Relaxed crystal structures

GeH4 (P212121), relaxed in r2SCAN+rVV10:
{"group": "P2_12_12_1", "cell": {"a": 4.509, "b": 7.154, "c": 7.959}, "sites": [["Ge", "4a", 0.152, 0.0098, 0.3519], ["H", "4a", 0.0347, 0.5496, 0.3036], ["H", "4a", 0.0446, 0.4257, 0.0122], ["H", "4a", 0.102, 0.1267, 0.8071], ["H", "4a", 0.213, 0.8084, 0.9152]]}

GeH4 (I4/mmm), relaxed in r2SCAN+rVV10:
{"group": "I4/mmm", "cell": {"a": 3.511, "c": 7.302}, "sites": [["Ge", "2a", 0, 0, 0], ["H", "4c", 0, 0.5, 0], ["H", "4e", 0, 0, 0.211]]}

GeH4 (I213), relaxed in r2SCAN+rVV10:
{"group": "I2_13", "cell": {"a": 7.187}, "sites": [["Ge", "8a", 0.1026, 0.1026, 0.1026], ["H", "8a", 0.9789, 0.9789, 0.9789], ["H", "24c", 0.739, 0.0011, 0.1982]]}

GeH4 (I41/amd), relaxed in r2SCAN+rVV10:
{"group": "I4_1/amd", "origin": 2, "cell": {"a": 4.878, "c": 7.179}, "sites": [["Ge", "4a", 0, 0.75, 0.125], ["H", "16f", 0.4227, 0, 0]]}

GeH4 (C2/c), relaxed in r2SCAN+rVV10:
{"group": "C2/c", "cell": {"a": 6.656, "b": 7.161, "c": 8.62, "beta": 117.98}, "sites": [["Ge", "8f", 0.1142, 0.9087, 0.9233], ["H", "8f", 0.3064, 0.0506, 0.9554], ["H", "8f", 0.8742, 0.2635, 0.8063], ["H", "8f", 0.8057, 0.2666, 0.7088], ["H", "8f", 0.0177, 0.5445, 0.7151]]}

GeH4 (R3), relaxed in r2SCAN+rVV10:
{"group": "R3", "cell": {"a": 10.204, "c": 6.215}, "sites": [["Ge", "3a", 0, 0, 0.294], ["Ge", "9b", 0.9002, 0.2984, 0.6116], ["H", "3a", 0, 0, 0.542], ["H", "9b", 0.8201, 0.1354, 0.6995], ["H", "9b", 0.1053, 0.9471, 0.8543], ["H", "9b", 0.0663, 0.9111, 0.7519], ["H", "9b", 0.9888, 0.6999, 0.0644], ["H", "9b", 0.9527, 0.7421, 0.0209]]}

GeH4 (I41), relaxed in r2SCAN+rVV10:
{"group": "I4_1", "cell": {"a": 7.094, "c": 7.591}, "sites": [["Ge", "8b", 0.1041, 0.8495, 0.103], ["H", "8b", 0.973, 0.7199, 0.995], ["H", "8b", 0.963, 0.0368, 0.5482], ["H", "8b", 0.658, 0.7438, 0.1444], ["H", "8b", 0.604, 0.8217, 0.1029]]}

GeH4 (R-3m), relaxed in r2SCAN+rVV10:
{"group": "R-3m", "cell": {"a": 5.027, "c": 12.438}, "sites": [["Ge", "6c", 0, 0, 0.2491], ["H", "6c", 0, 0, 0.4702], ["H", "9d", 0.5, 0, 0.5], ["H", "9e", 0.5, 0, 0]]}

GeH4 (P42/mcm), relaxed in r2SCAN+rVV10:
{"group": "P4_2/mcm", "cell": {"a": 3.655, "c": 5.586}, "sites": [["Ge", "2b", 0, 0, 0.25], ["H", "4e", 0, 0.5, 0.25], ["H", "4i", 0.4285, 0.4285, 0]]}
